Relaxed surfaces of BaCu2TiS4 (Pbcm)

Miller indices refer to the conventional cell with roughly a = 5.4 Å, b = 17.9 Å, c = 7.2 Å. A slab's termination, or an adsorbate's site, needn't be the most stable one. Unless it was free, the lattice is the bulk crystal's, which may come from another functional.

A (010) slab (4 Ba, 8 Cu, 16 S and 4 Ti atoms), relaxed in r2SCAN+rVV10:
32
Lattice="5.3652 0 0 0 7.224 0 0 0 32.4644" pbc="T T F"
S 1.458 1.806 7.873
Ba 1.511 5.418 8.937
Ti 0.083 1.806 9.621
Cu 2.753 1.806 9.74
S 4.14 3.676 9.724
S 4.14 7.159 9.724
S 1.343 1.806 11.559
Cu 5.285 3.615 11.717
Cu 5.285 7.221 11.717
S 1.35 5.418 11.949
S 4.099 0.043 13.684
S 4.099 3.569 13.684
Ti 0.031 5.418 13.801
Cu 2.726 5.418 13.766
Ba 1.414 1.806 14.786
S 1.378 5.418 15.629
S 3.987 1.806 16.836
Ba 3.951 5.418 17.678
Cu 2.639 1.806 18.698
Ti 5.334 1.806 18.663
S 1.266 3.655 18.781
S 1.266 7.181 18.781
S 4.015 1.806 20.516
Cu 0.08 0.003 20.747
Cu 0.08 3.609 20.747
S 4.023 5.418 20.905
S 1.226 0.065 22.74
S 1.226 3.547 22.74
Cu 2.612 5.418 22.725
Ti 5.283 5.418 22.843
Ba 3.854 1.806 23.528
S 3.907 5.418 24.591

A (010) slab (8 Ba, 16 Cu, 32 S and 8 Ti atoms), relaxed in r2SCAN+rVV10 with the first 34 atoms held:
64
Lattice="5.3652 0 0 0 7.224 0 0 0 50.3843" pbc="T T F"
S 1.382 5.418 15.604
S 3.983 1.806 16.86
Ba 3.968 5.418 17.618
Ti 5.341 1.806 18.677
Cu 2.659 1.806 18.754
S 1.283 3.653 18.751
S 1.283 7.183 18.751
S 4.052 1.806 20.567
Cu 0.104 0 20.712
Cu 0.104 3.612 20.712
S 4.052 5.418 20.857
S 1.283 0.041 22.673
S 1.283 3.571 22.673
Cu 2.659 5.418 22.671
Ti 5.341 5.418 22.747
Ba 3.968 1.806 23.806
S 3.983 5.418 24.564
S 1.382 1.806 25.82
Ba 1.397 5.418 26.578
Ti 0.024 1.806 27.637
Cu 2.706 1.806 27.713
S 4.082 3.653 27.711
S 4.082 7.183 27.711
S 1.313 1.806 29.527
Cu 5.262 0 29.672
Cu 5.262 3.612 29.672
S 1.313 5.418 29.817
S 4.082 0.041 31.633
S 4.082 3.571 31.633
Cu 2.706 5.418 31.631
Ti 0.024 5.418 31.707
Ba 1.397 1.806 32.766
S 1.382 5.418 33.524
S 3.983 1.806 34.78
S 1.457 1.806 7.862
Ba 1.51 5.418 8.92
Ti 0.083 1.806 9.611
Cu 2.753 1.806 9.729
S 4.139 3.676 9.713
S 4.139 7.16 9.713
S 1.343 1.806 11.55
Cu 5.286 3.613 11.706
Cu 5.286 7.223 11.706
S 1.35 5.418 11.931
S 4.101 0.044 13.675
S 4.101 3.568 13.675
Cu 2.729 5.418 13.747
Ti 0.032 5.418 13.781
Ba 1.41 1.806 14.799
Ba 3.955 5.418 35.585
Cu 2.636 1.806 36.637
Ti 5.333 1.806 36.603
S 1.264 3.656 36.709
S 1.264 7.18 36.709
S 4.015 1.806 38.453
Cu 0.08 0.001 38.678
Cu 0.08 3.611 38.678
S 4.022 5.418 38.834
S 1.226 0.064 40.671
S 1.226 3.548 40.671
Cu 2.612 5.418 40.655
Ti 5.282 5.418 40.773
Ba 3.855 1.806 41.464
S 3.908 5.418 42.522
